Relaxed surfaces of MgZn2As2 (P-3m1)

Miller indices refer to the conventional cell with roughly a = 4.1 Å, c = 6.7 Å. A slab's termination, or an adsorbate's site, needn't be the most stable one. Unless it was free, the lattice is the bulk crystal's, which may come from another functional.

A (10-11) slab (10 As, 5 Mg and 10 Zn atoms), relaxed in r2SCAN:
25
Lattice="4.0507 0 0 2.0253 7.5528 0 0 0 28.5698" pbc="T T F"
Zn 2.024 1.612 7.553
As 4.049 0.265 7.683
As 2.025 3.965 8.19
Mg 4.05 5.87 8.272
Zn 4.051 2.733 9.061
Zn 4.05 0.078 10.198
As 4.049 6.281 10.916
Mg 2.025 4.284 11.06
As 4.052 2.332 11.5
Zn 2.026 1.007 12.113
Zn 4.05 5.958 13.396
As 2.024 4.624 13.977
Mg 4.051 2.665 14.285
As 2.027 0.706 14.593
Zn 2.026 6.925 15.174
Zn 2.025 4.322 16.457
As 4.05 2.998 17.07
Mg 2.026 1.045 17.51
As 2.027 6.602 17.654
Zn 4.052 5.252 18.372
Zn 4.051 2.597 19.509
Mg 2.026 7.013 20.297
As 2.025 1.365 20.379
As 4.052 5.065 20.887
Zn 2.027 3.718 21.017

A (0001) slab (4 As, 2 Mg and 4 Zn atoms), relaxed in r2SCAN:
10
Lattice="4.0507 0 0 -2.0253 3.508 0 0 0 26.0018" pbc="T T F"
Zn 2.025 1.169 7.476
As 0 2.339 7.896
Mg 0 0 9.664
As 2.025 1.169 11.258
Zn 0 2.339 12.154
Zn 2.025 1.169 13.847
As 0 2.339 14.744
Mg 0 0 16.337
As 2.025 1.169 18.106
Zn 0 2.339 18.526

A (01-11) slab (10 As, 5 Mg and 10 Zn atoms), relaxed in r2SCAN:
25
Lattice="4.0507 0 0 -2.0253 7.5528 0 0 0 29.4007" pbc="T T F"
As 2.025 5.521 6.948
Zn 0 5.518 8.194
Zn 2.025 3.608 8.514
Mg 2.025 7.456 8.88
As 0 2.519 9.493
As 0 6.657 10.472
Zn 0 4.212 11.369
Mg 2.025 1.652 11.468
Zn 2.025 6.388 11.884
As 2.025 4.062 12.866
As 0 0.794 13.418
Zn 2.025 5.98 14.578
Mg 0 3.259 14.7
Zn 2.025 0.537 14.823
As 0 5.723 15.982
As 2.025 2.455 16.535
Zn 2.025 0.129 17.517
Mg 2.025 4.865 17.932
Zn 0 2.305 18.032
As 2.025 7.413 18.928
As 0 3.998 19.908
Mg 0 6.614 20.521
Zn 2.025 2.91 20.886
Zn 0 0.999 21.206
As 2.025 0.997 22.453

A (10-12) slab (24 As, 12 Mg and 24 Zn atoms), relaxed in r2SCAN:
60
Lattice="8.1013 0 0 0 9.6935 0 0 0 28.8436" pbc="T T F"
As 1.983 2.101 7.385
As 6.119 2.101 7.385
Mg 0 0.537 7.583
Zn 4.051 3.238 7.708
Zn 0 3.472 7.758
As 4.051 5.259 9.072
As 0 5.439 9.151
Zn 1.988 3.881 9.512
Zn 6.113 3.881 9.512
Zn 2.106 0.934 9.631
Zn 5.995 0.934 9.631
Mg 2.095 7.1 9.788
Mg 6.006 7.1 9.788
As 0 9.042 9.862
As 4.051 9.08 9.871
As 2.017 2.622 11.65
As 6.085 2.622 11.65
Zn 0 1.165 11.722
Zn 4.051 1.156 11.788
Mg 4.051 4.595 11.862
Mg 0 4.654 11.889
Zn 0 7.999 12.212
Zn 4.051 8.115 12.181
As 2.046 6.573 12.408
As 6.055 6.573 12.408
As 0 0.127 14.021
As 4.051 0.162 14.102
Zn 2.042 8.404 14.229
Zn 6.059 8.404 14.229
Mg 2.007 2.076 14.422
Mg 6.094 2.076 14.422
Zn 2.042 5.442 14.615
Zn 6.059 5.442 14.615
As 4.051 3.99 14.742
As 0 4.026 14.823
As 2.046 7.273 16.436
As 6.055 7.273 16.436
Zn 0 5.847 16.632
Zn 4.051 5.732 16.663
Mg 0 9.192 16.955
Mg 4.051 9.252 16.982
Zn 0 2.988 17.121
Zn 4.051 2.996 17.055
As 2.017 1.531 17.194
As 6.085 1.531 17.194
As 0 4.804 18.982
As 4.051 4.766 18.973
Mg 2.095 6.746 19.056
Mg 6.006 6.746 19.056
Zn 2.106 3.219 19.212
Zn 5.995 3.219 19.212
Zn 1.988 0.272 19.331
Zn 6.113 0.272 19.331
As 0 8.408 19.693
As 4.051 8.587 19.772
Zn 0 0.681 21.085
Zn 4.051 0.915 21.136
Mg 0 3.616 21.26
As 1.983 2.052 21.459
As 6.119 2.052 21.459
